Relaxed structures from a DFT study of Cu at the coincidence interface of Ir(111) with β-Si3N4(0001)

They can include metastable forms and reference structures, such as a clean host or a free molecule. Learned potentials proposed many of the starting structures, and made any amorphous part.

A periodic cell (CuIr124N96Si72), relaxed in r2SCAN with the first 67 atoms held:
293
Lattice="13.5935 0 0 -6.7967 11.7723 0 -0.6622 -0.2067 22.9038" pbc="T T T"
Ir -0.175 1.789 1.442
Ir 5.171 1.795 1.435
Ir 10.735 1.868 1.389
Ir 0.954 4.197 1.37
Ir -2.969 6.338 1.383
Ir -3.002 11.196 1.44
Ir -0.253 11.193 1.434
Ir 9.219 4.051 1.47
Ir 7.773 6.46 1.53
Ir -0.32 6.565 1.455
Ir 2.485 6.605 1.521
Ir 5.256 11.116 1.526
Ir -1.621 4.132 1.635
Ir 3.691 4.161 1.587
Ir 6.486 4.155 1.584
Ir -4.312 8.729 1.578
Ir 1.13 8.877 1.57
Ir 3.842 8.855 1.643
Ir -5.702 11.151 1.582
Ir 2.544 11.29 1.57
Ir 2.469 1.737 1.694
Ir 7.839 1.787 1.68
Ir 5.148 6.513 1.658
Ir 6.515 8.815 1.656
Ir -1.596 8.893 1.679
Si 2.797 -0.15 20.997
N 4.523 0.003 20.964
N 11.264 1.145 21
N 2.027 1.412 20.97
N 6.979 1.462 20.963
Si 5.244 1.575 20.997
N 0.154 5.288 21.009
N 8.917 5.367 21.014
N -2.249 8.92 20.965
N 1.953 9.21 21.017
N 6.962 9.413 21.047
Si -1.275 10.36 20.984
Si -1.239 2.528 21.108
Si 9.57 3.732 21.108
N 4.636 4.958 21.062
Si -1.589 5.54 21.111
Si 5.614 6.447 21.135
Si 2.742 7.613 21.112
Si 5.185 9.518 21.121
N -2.284 3.933 21.216
N 4.514 7.858 21.194
N 8.872 -0.081 22.366
Si 10.645 0.282 22.378
Si 7.887 1.444 22.43
Si 1.595 2.211 22.436
N 4.719 2.359 22.413
N 2.426 3.825 22.381
Si 4.23 4.003 22.446
Si 1.222 5.179 22.379
Si 8.481 6.345 22.387
N 6.786 6.453 22.375
N 2.162 6.594 22.355
N -4.546 8.063 22.375
Si -2.733 8.147 22.429
Si -5.604 9.538 22.435
Si 1.342 10.043 22.408
N -0.333 10.408 22.403
N 4.593 10.528 22.363
N -4.419 10.777 22.409
N -0.151 2.511 22.5
N 9.013 2.805 22.5
N -2.12 6.487 22.5
Ir 11.981 1.029 3.637
Ir 1.072 5.695 3.635
Ir 9.275 5.688 3.647
Ir 3.865 0.974 3.74
Ir 6.498 0.974 3.744
Ir -1.623 10.467 3.74
Ir 1.071 0.994 3.8
Ir 9.28 1.037 3.808
Ir -0.26 3.346 3.79
Ir 2.428 3.346 3.832
Ir 5.148 3.354 3.76
Ir 7.904 3.37 3.788
Ir 10.621 3.366 3.812
Ir -1.615 5.699 3.788
Ir 3.774 5.712 3.782
Ir 6.528 5.689 3.789
Ir -2.97 8.034 3.811
Ir -0.251 8.047 3.774
Ir 7.907 8.03 3.768
Ir 2.437 8.077 3.771
Ir 5.168 8.064 3.832
Ir -4.338 10.393 3.754
Ir 1.115 10.441 3.755
Ir 6.551 10.425 3.803
Ir 3.841 10.456 3.764
Ir 7.906 0.231 5.939
Ir -0.278 0.207 6.016
Ir 2.439 0.217 5.974
Ir 5.168 0.221 5.991
Ir 10.634 0.207 5.986
Ir -1.625 2.549 5.979
Ir 1.082 2.56 6.011
Ir 3.811 2.558 5.979
Ir 6.547 2.568 5.973
Ir 9.263 2.591 6.008
Ir -2.992 4.94 5.987
Ir -0.244 4.921 5.973
Ir 2.453 4.935 5.974
Ir 5.151 4.912 5.983
Ir 7.884 4.943 5.991
Ir -4.364 7.27 5.96
Ir -1.609 7.264 5.962
Ir 1.126 7.28 5.978
Ir 3.802 7.286 6.029
Ir 6.526 7.271 6.023
Ir -5.7 9.626 5.991
Ir -2.989 9.628 5.956
Ir -0.267 9.633 5.955
Ir 2.458 9.64 5.977
Ir 5.182 9.632 6.033
Ir -0.246 6.494 8.142
Ir -1.629 8.828 8.127
Ir -2.983 11.182 8.132
Ir -0.187 11.255 8.141
Ir 2.477 1.757 8.23
Ir 5.193 1.79 8.179
Ir 7.916 1.8 8.189
Ir 10.649 1.799 8.223
Ir 3.799 4.139 8.189
Ir 6.54 4.137 8.186
Ir -1.606 4.153 8.158
Ir 1.094 4.151 8.204
Ir 9.263 4.166 8.224
Ir -3.049 6.539 8.203
Ir 5.156 6.475 8.2
Ir -4.346 8.831 8.241
Ir 1.091 8.841 8.151
Ir 3.799 8.841 8.211
Ir 6.526 8.85 8.223
Ir -5.712 11.227 8.232
Ir 2.481 11.21 8.156
Ir -0.273 1.762 8.254
Ir 2.429 6.492 8.35
Ir 7.894 6.531 8.272
Ir 5.172 11.162 8.33
Ir -1.67 5.825 10.249
Ir -1.482 10.422 10.172
Ir 9.291 1.002 10.331
Ir 2.457 3.334 10.344
Ir -0.291 8.039 10.302
Cu 5.056 7.969 10.34
Ir 1.169 10.39 10.347
Ir -4.337 10.46 10.345
Ir 3.929 0.914 10.401
Ir 6.712 0.979 10.442
Ir -0.245 3.27 10.411
Ir 5.215 3.297 10.405
Ir 7.946 3.361 10.415
Ir 10.682 3.431 10.418
Ir 6.542 5.691 10.386
Ir 11.901 0.936 10.486
Ir 1.177 1.064 10.491
Ir 3.786 5.549 10.471
Ir 9.207 5.814 10.509
Ir 7.845 8.117 10.496
Ir 6.587 10.438 10.496
Ir 0.98 5.628 10.585
Ir -2.926 8.204 10.561
Ir 3.808 10.337 10.637
Ir 2.291 7.992 10.663
N 2.175 9.651 11.955
N 6.991 9.279 12.324
Si 5.171 1.828 12.412
Si 5.213 9.493 12.419
Si -1.436 10.38 12.438
N 4.323 0.194 12.492
N 11.575 1.089 12.506
N 1.699 1.244 12.496
N 6.807 1.336 12.503
Si -1.178 2.576 12.496
Si 9.374 3.756 12.454
N -2.401 3.867 12.506
N 0.15 5.419 12.522
N 8.984 5.412 12.523
Si -1.574 5.52 12.499
Si 5.766 6.345 12.452
Si 3.229 6.905 12.511
N 4.746 7.82 12.491
N -2.339 8.895 12.482
Si -4.208 11.554 12.451
N 4.249 5.4 12.633
Si 1.548 10.215 13.636
N 9.073 0.044 13.677
N -0.246 10.323 13.742
Si 10.861 0.205 13.779
Si 7.953 1.415 13.775
Si 1.463 2.3 13.819
N 2.201 3.912 13.767
N -4.579 7.862 13.82
Si -2.828 8.014 13.844
Si -5.601 9.279 13.796
N -0.24 2.616 13.949
N 4.708 2.635 13.875
N 8.944 2.869 13.876
Si 3.913 4.19 13.877
Si 1.157 5.338 13.874
Si 8.371 6.247 13.87
N 6.623 6.33 13.938
N -2.1 6.408 13.904
N 2.236 6.744 13.911
N 4.756 10.35 13.866
N -4.588 10.684 13.898
N 2.004 9.314 15.138
N 4.513 0.012 15.204
Si -1.233 10.328 15.232
N 11.32 1.046 15.27
N 2 1.444 15.273
N 6.989 1.442 15.262
Si 5.228 1.658 15.26
Si -1.265 2.506 15.329
Si 9.513 3.74 15.302
N -2.317 3.926 15.296
N 4.486 5.002 15.328
N 0.179 5.389 15.326
N 8.825 5.363 15.321
Si -1.589 5.548 15.329
Si 5.554 6.412 15.327
Si 2.732 7.689 15.27
N 4.505 7.851 15.274
N -2.273 8.887 15.278
N 6.992 9.283 15.261
Si 5.235 9.47 15.292
Si -4.063 11.596 15.28
Si 1.53 10.159 16.634
N 9.042 0.006 16.666
Si 10.808 0.19 16.7
Si 7.991 1.439 16.692
Si 1.515 2.318 16.71
N 4.747 2.509 16.714
N 9.021 2.885 16.745
N 2.237 3.945 16.724
Si 4.003 4.126 16.748
Si 1.194 5.389 16.734
Si 8.318 6.232 16.739
N 2.212 6.85 16.725
N -4.555 7.855 16.726
Si -2.789 8.042 16.716
Si -5.604 9.287 16.706
N -0.238 10.316 16.667
N 4.743 10.342 16.729
N -4.572 10.739 16.715
N -0.256 2.484 16.758
N -2.063 6.421 16.763
N 6.548 6.405 16.762
N 4.514 0.005 18.112
N 11.318 1.044 18.147
N 2.004 1.446 18.146
N 7.007 1.456 18.137
Si 5.234 1.629 18.141
N -2.268 8.893 18.145
N 2.011 9.295 18.106
Si -1.234 10.342 18.117
Si -4.053 11.594 18.143
Si -1.247 2.492 18.196
Si 9.538 3.745 18.188
N -2.289 3.929 18.216
N 4.526 4.979 18.188
N 0.202 5.395 18.173
N 8.799 5.358 18.174
Si -1.567 5.552 18.2
Si 5.556 6.429 18.205
Si 2.744 7.676 18.171
N 4.508 7.859 18.201
N 6.995 9.314 18.159
Si 5.224 9.481 18.182
N 9.049 0.001 19.612
Si 10.814 0.194 19.584
Si 8.01 1.447 19.569
Si 1.519 2.319 19.581
N -0.254 2.481 19.638
N 4.746 2.495 19.581
N 9.038 2.897 19.635
N 2.253 3.944 19.644
Si 4.035 4.119 19.623
Si 1.2 5.379 19.598
Si 8.318 6.23 19.604
N -2.05 6.415 19.641
N 6.559 6.43 19.634
N 2.247 6.809 19.608
N -4.561 7.859 19.636
Si -2.787 8.034 19.578
Si -5.608 9.312 19.602
Si 1.521 10.142 19.564
N -0.238 10.331 19.554
N 4.727 10.346 19.616
N -4.555 10.737 19.579

A periodic cell (CuIr124N96Si72), relaxed in r2SCAN with the first 67 atoms held:
293
Lattice="13.5935 0 0 -6.7967 11.7723 0 -0.6622 -0.2067 22.9038" pbc="T T T"
Ir -0.175 1.789 1.442
Ir 5.171 1.795 1.435
Ir 10.735 1.868 1.389
Ir 0.954 4.197 1.37
Ir -2.969 6.338 1.383
Ir -3.002 11.196 1.44
Ir -0.253 11.193 1.434
Ir 9.219 4.051 1.47
Ir 7.773 6.46 1.53
Ir -0.32 6.565 1.455
Ir 2.485 6.605 1.521
Ir 5.256 11.116 1.526
Ir -1.621 4.132 1.635
Ir 3.691 4.161 1.587
Ir 6.486 4.155 1.584
Ir -4.312 8.729 1.578
Ir 1.13 8.877 1.57
Ir 3.842 8.855 1.643
Ir -5.702 11.151 1.582
Ir 2.544 11.29 1.57
Ir 2.469 1.737 1.694
Ir 7.839 1.787 1.68
Ir 5.148 6.513 1.658
Ir 6.515 8.815 1.656
Ir -1.596 8.893 1.679
Si 2.797 -0.15 20.997
N 4.523 0.003 20.964
N 11.264 1.145 21
N 2.027 1.412 20.97
N 6.979 1.462 20.963
Si 5.244 1.575 20.997
N 0.154 5.288 21.009
N 8.917 5.367 21.014
N -2.249 8.92 20.965
N 1.953 9.21 21.017
N 6.962 9.413 21.047
Si -1.275 10.36 20.984
Si -1.239 2.528 21.108
Si 9.57 3.732 21.108
N 4.636 4.958 21.062
Si -1.589 5.54 21.111
Si 5.614 6.447 21.135
Si 2.742 7.613 21.112
Si 5.185 9.518 21.121
N -2.284 3.933 21.216
N 4.514 7.858 21.194
N 8.872 -0.081 22.366
Si 10.645 0.282 22.378
Si 7.887 1.444 22.43
Si 1.595 2.211 22.436
N 4.719 2.359 22.413
N 2.426 3.825 22.381
Si 4.23 4.003 22.446
Si 1.222 5.179 22.379
Si 8.481 6.345 22.387
N 6.786 6.453 22.375
N 2.162 6.594 22.355
N -4.546 8.063 22.375
Si -2.733 8.147 22.429
Si -5.604 9.538 22.435
Si 1.342 10.043 22.408
N -0.333 10.408 22.403
N 4.593 10.528 22.363
N -4.419 10.777 22.409
N -0.151 2.511 22.5
N 9.013 2.805 22.5
N -2.12 6.487 22.5
Ir 11.974 1.03 3.638
Ir 1.068 5.697 3.635
Ir 3.859 0.972 3.743
Ir 6.494 0.973 3.744
Ir 5.141 3.346 3.747
Ir 9.269 5.688 3.652
Ir -4.336 10.395 3.742
Ir 1.104 10.446 3.741
Ir -1.628 10.465 3.74
Ir 1.063 0.993 3.793
Ir 9.271 1.035 3.811
Ir -0.267 3.349 3.801
Ir 2.421 3.348 3.826
Ir 7.89 3.365 3.796
Ir 10.614 3.369 3.81
Ir -1.622 5.702 3.786
Ir 3.769 5.712 3.784
Ir 6.521 5.688 3.789
Ir -2.975 8.041 3.815
Ir 7.899 8.029 3.768
Ir -0.254 8.051 3.777
Ir 2.432 8.077 3.773
Ir 5.164 8.065 3.827
Ir 6.546 10.422 3.804
Ir 3.836 10.456 3.766
Ir 7.893 0.226 5.945
Ir -0.289 0.211 6.01
Ir 2.424 0.216 5.97
Ir 5.155 0.22 5.997
Ir 10.621 0.208 5.989
Ir -1.639 2.551 5.977
Ir 1.068 2.562 6.007
Ir 3.799 2.557 5.979
Ir 6.534 2.565 5.977
Ir 9.255 2.592 6.008
Ir -3.001 4.943 5.988
Ir -0.257 4.927 5.971
Ir 2.442 4.934 5.972
Ir 5.143 4.903 5.974
Ir 7.878 4.944 5.989
Ir -4.373 7.267 5.953
Ir -1.619 7.271 5.97
Ir 1.115 7.282 5.984
Ir 3.791 7.281 6.013
Ir 6.519 7.267 6.02
Ir -5.704 9.63 5.981
Ir -2.999 9.63 5.958
Ir -0.273 9.64 5.957
Ir 2.448 9.641 5.971
Ir 5.174 9.634 6.025
Ir -0.261 6.503 8.15
Ir -1.634 8.845 8.137
Ir -3.006 11.202 8.135
Ir 2.435 1.768 8.199
Ir 5.18 1.786 8.171
Ir 7.905 1.8 8.192
Ir 10.635 1.803 8.221
Ir 3.789 4.129 8.196
Ir 6.526 4.132 8.186
Ir -1.617 4.155 8.162
Ir 1.079 4.163 8.196
Ir 9.249 4.164 8.231
Ir -3.059 6.542 8.198
Ir 5.143 6.463 8.186
Ir -4.355 8.832 8.225
Ir 1.084 8.848 8.152
Ir 3.784 8.838 8.196
Ir 6.507 8.846 8.227
Ir -5.723 11.226 8.229
Ir 2.464 11.205 8.154
Ir -0.21 11.258 8.163
Ir -0.287 1.762 8.256
Ir 2.413 6.491 8.349
Ir 7.894 6.525 8.267
Ir 5.16 11.171 8.323
Ir -1.535 10.444 10.187
Cu 3.886 0.954 10.323
Ir 9.292 0.998 10.335
Ir 2.421 3.345 10.323
Ir -1.69 5.843 10.255
Ir 5.063 7.981 10.335
Ir -0.303 8.054 10.307
Ir -4.357 10.456 10.335
Ir 6.727 0.976 10.444
Ir 5.165 3.232 10.418
Ir -0.241 3.268 10.409
Ir 7.927 3.361 10.415
Ir 10.67 3.431 10.426
Ir 6.518 5.679 10.383
Ir 1.145 10.394 10.377
Ir 11.887 0.945 10.473
Ir 1.144 1.034 10.494
Ir 3.806 5.537 10.49
Ir 9.206 5.807 10.507
Ir 7.834 8.12 10.503
Ir 6.566 10.432 10.505
Ir 0.947 5.638 10.552
Ir -2.943 8.227 10.582
Ir 2.306 7.998 10.673
Ir 3.778 10.341 10.67
N 2.171 9.655 11.972
Si 5.193 1.796 12.399
N 7.026 9.297 12.35
Si 5.258 9.515 12.437
Si -4.127 11.55 12.416
N 4.414 0.133 12.489
N 11.586 1.089 12.505
N 1.824 1.279 12.455
N 6.848 1.348 12.495
Si -1.162 2.571 12.492
Si 9.395 3.759 12.459
N -2.38 3.867 12.511
N 0.166 5.415 12.518
N 8.995 5.412 12.524
Si -1.556 5.519 12.5
Si 5.803 6.304 12.474
Si 3.24 6.893 12.508
N 4.792 7.814 12.47
N -2.298 8.883 12.488
Si -1.386 10.363 12.457
N 4.275 5.394 12.647
N 9.095 0.042 13.69
Si 1.572 10.214 13.655
Si 10.878 0.208 13.78
Si 7.978 1.415 13.779
Si 1.502 2.295 13.805
N 2.223 3.912 13.768
N -4.551 7.867 13.827
Si -5.562 9.296 13.802
N -0.212 10.315 13.762
N -0.208 2.59 13.936
N 4.722 2.609 13.869
N 8.967 2.869 13.879
Si 3.936 4.171 13.879
Si 1.173 5.333 13.87
Si 8.404 6.251 13.878
N -2.082 6.403 13.908
N 2.254 6.741 13.91
Si -2.8 8.01 13.85
N 4.774 10.352 13.875
N -4.55 10.702 13.881
N 6.653 6.321 13.952
N 2.03 9.31 15.15
N 4.536 0.01 15.226
Si -1.213 10.328 15.244
N 11.341 1.044 15.271
N 2.023 1.443 15.268
N 7.009 1.44 15.262
Si 5.247 1.652 15.262
Si -1.237 2.497 15.322
Si 9.538 3.736 15.305
N -2.291 3.919 15.293
N 4.51 4.99 15.328
N 0.198 5.384 15.324
N 8.852 5.363 15.328
Si -1.569 5.543 15.331
Si 5.574 6.402 15.332
Si 2.751 7.685 15.27
N 4.529 7.845 15.25
N -2.25 8.885 15.283
N 7.018 9.29 15.262
Si 5.261 9.469 15.295
Si -4.038 11.597 15.276
Si 1.548 10.156 16.642
N 9.059 0.004 16.67
Si 10.824 0.187 16.699
Si 8.007 1.437 16.694
Si 1.533 2.315 16.707
N 4.763 2.507 16.715
N 9.038 2.883 16.746
N 2.254 3.942 16.724
Si 4.02 4.121 16.749
Si 1.211 5.385 16.734
Si 8.336 6.231 16.743
N 2.231 6.846 16.724
N -4.54 7.854 16.729
Si -2.773 8.04 16.718
Si -5.586 9.288 16.71
N -0.219 10.314 16.677
N 4.758 10.337 16.729
N -4.556 10.739 16.712
N -0.237 2.48 16.756
N -2.048 6.418 16.762
N 6.563 6.402 16.767
N 4.525 0.004 18.117
N 11.33 1.041 18.147
N 2.016 1.445 18.145
N 7.018 1.455 18.136
Si 5.244 1.627 18.142
N -2.257 8.891 18.147
N 2.023 9.293 18.113
Si -1.223 10.341 18.122
Si -4.042 11.593 18.143
Si -1.235 2.49 18.192
Si 9.55 3.743 18.19
N -2.278 3.927 18.215
N 4.536 4.977 18.188
N 0.213 5.393 18.17
N 8.81 5.356 18.178
Si -1.556 5.55 18.2
Si 5.567 6.427 18.206
Si 2.755 7.673 18.173
N 4.519 7.857 18.196
N 7.006 9.314 18.158
Si 5.235 9.479 18.183
N 9.055 0 19.613
Si 10.82 0.194 19.583
Si 8.015 1.446 19.572
Si 1.524 2.318 19.58
N -0.249 2.48 19.638
N 4.751 2.495 19.579
N 9.043 2.896 19.635
N 2.258 3.942 19.644
Si 4.04 4.118 19.623
Si 1.205 5.377 19.599
Si 8.323 6.23 19.605
N -2.044 6.414 19.64
N 6.564 6.43 19.636
N 2.253 6.807 19.608
N -4.556 7.859 19.637
Si -2.782 8.033 19.578
Si -5.603 9.312 19.605
Si 1.527 10.142 19.567
N -0.232 10.331 19.558
N 4.732 10.344 19.614
N -4.551 10.737 19.578

A periodic cell (CuIr124N96Si72), relaxed in r2SCAN with the first 67 atoms held:
293
Lattice="13.5935 0 0 -6.7967 11.7723 0 -0.6622 -0.2067 22.9038" pbc="T T T"
Ir -0.175 1.789 1.442
Ir 5.171 1.795 1.435
Ir 10.735 1.868 1.389
Ir 0.954 4.197 1.37
Ir -2.969 6.338 1.383
Ir -3.002 11.196 1.44
Ir -0.253 11.193 1.434
Ir 9.219 4.051 1.47
Ir 7.773 6.46 1.53
Ir -0.32 6.565 1.455
Ir 2.485 6.605 1.521
Ir 5.256 11.116 1.526
Ir -1.621 4.132 1.635
Ir 3.691 4.161 1.587
Ir 6.486 4.155 1.584
Ir -4.312 8.729 1.578
Ir 1.13 8.877 1.57
Ir 3.842 8.855 1.643
Ir -5.702 11.151 1.582
Ir 2.544 11.29 1.57
Ir 2.469 1.737 1.694
Ir 7.839 1.787 1.68
Ir 5.148 6.513 1.658
Ir 6.515 8.815 1.656
Ir -1.596 8.893 1.679
Si 2.797 -0.15 20.997
N 4.523 0.003 20.964
N 11.264 1.145 21
N 2.027 1.412 20.97
N 6.979 1.462 20.963
Si 5.244 1.575 20.997
N 0.154 5.288 21.009
N 8.917 5.367 21.014
N -2.249 8.92 20.965
N 1.953 9.21 21.017
N 6.962 9.413 21.047
Si -1.275 10.36 20.984
Si -1.239 2.528 21.108
Si 9.57 3.732 21.108
N 4.636 4.958 21.062
Si -1.589 5.54 21.111
Si 5.614 6.447 21.135
Si 2.742 7.613 21.112
Si 5.185 9.518 21.121
N -2.284 3.933 21.216
N 4.514 7.858 21.194
N 8.872 -0.081 22.366
Si 10.645 0.282 22.378
Si 7.887 1.444 22.43
Si 1.595 2.211 22.436
N 4.719 2.359 22.413
N 2.426 3.825 22.381
Si 4.23 4.003 22.446
Si 1.222 5.179 22.379
Si 8.481 6.345 22.387
N 6.786 6.453 22.375
N 2.162 6.594 22.355
N -4.546 8.063 22.375
Si -2.733 8.147 22.429
Si -5.604 9.538 22.435
Si 1.342 10.043 22.408
N -0.333 10.408 22.403
N 4.593 10.528 22.363
N -4.419 10.777 22.409
N -0.151 2.511 22.5
N 9.013 2.805 22.5
N -2.12 6.487 22.5
Ir 11.984 1.025 3.638
Ir 1.074 5.688 3.634
Ir 9.279 5.682 3.642
Ir 3.863 0.968 3.741
Ir 6.497 0.968 3.745
Ir 5.147 3.34 3.748
Ir -4.331 10.389 3.741
Ir 1.109 10.444 3.737
Ir -1.628 10.459 3.746
Ir 1.075 0.985 3.801
Ir 9.283 1.031 3.809
Ir -0.256 3.34 3.79
Ir 2.431 3.338 3.833
Ir 7.91 3.37 3.796
Ir 10.626 3.36 3.811
Ir -1.611 5.692 3.787
Ir 3.776 5.707 3.784
Ir 6.527 5.676 3.78
Ir -2.965 8.027 3.802
Ir -0.247 8.043 3.77
Ir 7.907 8.026 3.771
Ir 2.438 8.072 3.769
Ir 5.172 8.059 3.824
Ir 3.848 10.447 3.773
Ir 6.555 10.418 3.803
Ir 7.909 0.22 5.938
Ir -4.355 7.257 5.946
Ir -0.271 0.194 6.02
Ir 2.443 0.203 5.979
Ir 5.173 0.216 5.99
Ir 10.637 0.198 5.989
Ir -1.618 2.536 5.978
Ir 1.083 2.547 6.011
Ir 3.813 2.55 5.983
Ir 6.547 2.555 5.969
Ir 9.268 2.579 6.006
Ir -2.986 4.926 5.983
Ir -0.241 4.909 5.973
Ir 2.455 4.925 5.973
Ir 5.153 4.897 5.974
Ir 7.887 4.933 5.986
Ir -1.604 7.254 5.956
Ir 1.128 7.27 5.977
Ir 3.804 7.275 6.012
Ir 6.529 7.258 6.013
Ir -5.692 9.616 5.986
Ir -2.985 9.62 5.953
Ir -0.258 9.626 5.951
Ir 2.457 9.633 5.967
Ir 5.183 9.626 6.018
Ir -0.244 6.481 8.136
Ir -1.619 8.816 8.124
Ir 1.099 8.834 8.143
Ir -2.972 11.169 8.131
Ir -0.182 11.246 8.142
Ir 2.472 1.74 8.234
Ir 5.194 1.778 8.178
Ir 7.92 1.791 8.19
Ir 10.653 1.781 8.221
Ir -1.602 4.136 8.159
Ir 1.098 4.138 8.203
Ir 3.8 4.129 8.185
Ir 6.544 4.123 8.18
Ir 9.269 4.147 8.225
Ir -3.05 6.532 8.2
Ir 5.165 6.465 8.202
Ir 7.904 6.487 8.202
Ir -4.344 8.819 8.203
Ir 3.801 8.83 8.199
Ir 6.529 8.833 8.236
Ir -5.707 11.189 8.246
Ir 2.487 11.196 8.151
Ir -0.269 1.739 8.262
Ir 2.423 6.479 8.344
Ir 5.183 11.15 8.341
Ir -1.668 5.819 10.247
Ir -1.474 10.411 10.17
Ir 9.299 0.987 10.33
Ir 2.45 3.323 10.342
Ir -0.276 8.025 10.293
Ir 5.078 7.981 10.342
Ir -4.306 10.433 10.347
Ir 3.928 0.901 10.395
Ir 6.72 0.975 10.443
Ir -0.228 3.249 10.42
Ir 5.217 3.281 10.403
Ir 7.949 3.358 10.418
Ir 10.689 3.41 10.42
Ir 6.531 5.684 10.379
Ir 1.174 10.385 10.352
Ir 11.912 0.922 10.494
Ir 1.172 1.03 10.499
Ir 3.818 5.543 10.476
Ir 9.218 5.79 10.476
Cu 7.945 8.033 10.464
Ir 6.648 10.29 10.501
Ir 0.966 5.616 10.574
Ir -2.902 8.187 10.553
Ir 2.315 7.993 10.659
Ir 3.809 10.342 10.666
N 2.167 9.662 11.969
Si 5.161 1.84 12.412
Si -1.44 10.392 12.437
N 4.321 0.204 12.488
N 11.572 1.083 12.523
N 1.692 1.237 12.499
N 6.797 1.354 12.498
Si -1.184 2.573 12.503
Si 9.37 3.776 12.451
N -2.402 3.871 12.507
N 0.142 5.431 12.52
N 8.984 5.434 12.512
Si -1.584 5.531 12.5
Si 5.785 6.337 12.458
Si 3.227 6.912 12.513
N 4.775 7.851 12.478
N -2.342 8.905 12.473
Si 5.172 9.58 12.503
N 6.884 9.592 12.487
Si -4.208 11.547 12.461
N 4.255 5.42 12.64
Si 1.538 10.232 13.648
N 9.044 0.071 13.683
N -0.255 10.336 13.744
Si 10.821 0.236 13.806
Si 7.936 1.441 13.774
Si 1.459 2.303 13.82
N 2.197 3.921 13.762
N -4.613 7.903 13.796
Si -2.855 8.039 13.837
Si -5.642 9.344 13.813
N 4.701 2.647 13.877
N 8.935 2.891 13.873
Si 3.908 4.201 13.882
Si 1.149 5.346 13.87
N 6.622 6.339 13.945
Si 8.373 6.274 13.862
N -2.118 6.428 13.9
N 2.232 6.753 13.908
N 4.629 10.366 13.942
N -4.554 10.694 13.923
N -0.244 2.623 13.955
N 1.982 9.32 15.145
N 4.516 0.031 15.214
Si -1.24 10.341 15.234
N 11.301 1.074 15.288
N 1.999 1.457 15.277
N 6.981 1.466 15.263
Si 5.223 1.673 15.264
Si -1.271 2.524 15.336
Si 9.508 3.759 15.299
N -2.322 3.945 15.294
N 4.481 5.013 15.331
N 0.173 5.404 15.322
N 8.825 5.387 15.316
Si -1.598 5.568 15.325
Si 5.549 6.424 15.33
Si 2.719 7.702 15.269
N 4.495 7.862 15.26
N -2.284 8.901 15.275
N 6.968 9.317 15.289
Si 5.209 9.491 15.322
Si -4.055 11.611 15.292
Si 1.52 10.168 16.639
N 9.032 0.017 16.669
Si 10.797 0.204 16.712
Si 7.986 1.453 16.69
Si 1.511 2.329 16.713
N 4.741 2.522 16.719
N 9.015 2.901 16.741
N 2.232 3.957 16.724
Si 1.188 5.399 16.732
Si 8.315 6.247 16.737
N 2.208 6.859 16.724
N -4.564 7.871 16.723
Si -2.797 8.056 16.715
Si -5.613 9.305 16.716
N -0.246 10.326 16.67
N -4.573 10.751 16.724
N -0.26 2.496 16.762
Si 3.998 4.137 16.751
N -2.068 6.435 16.763
N 6.542 6.416 16.763
N 4.726 10.355 16.758
N 4.511 0.015 18.117
N 2.002 1.455 18.147
N 7.004 1.466 18.137
Si 5.23 1.638 18.142
N -2.273 8.901 18.146
N 2.005 9.3 18.108
Si -1.239 10.35 18.12
Si -4.056 11.603 18.149
N 11.312 1.055 18.157
Si -1.25 2.501 18.2
Si 9.535 3.754 18.186
N -2.292 3.938 18.216
N 4.522 4.986 18.191
N 0.198 5.403 18.172
N 8.796 5.368 18.171
Si -1.571 5.561 18.198
Si 5.553 6.436 18.207
Si 2.74 7.683 18.171
N 4.505 7.865 18.201
N 6.991 9.323 18.169
Si 5.221 9.488 18.195
N 9.046 0.004 19.613
Si 10.811 0.198 19.588
Si 8.009 1.451 19.568
Si 1.517 2.323 19.584
N -0.255 2.486 19.64
N 4.744 2.5 19.584
N 9.036 2.902 19.633
N 2.251 3.948 19.645
Si 4.033 4.122 19.624
Si 1.198 5.383 19.597
Si 8.318 6.234 19.604
N -2.051 6.419 19.642
N 6.558 6.433 19.634
N 2.245 6.812 19.607
N -4.562 7.862 19.637
Si -2.788 8.037 19.578
Si -5.608 9.316 19.606
Si 1.519 10.145 19.566
N -0.24 10.335 19.555
N 4.723 10.35 19.625
N -4.556 10.741 19.581
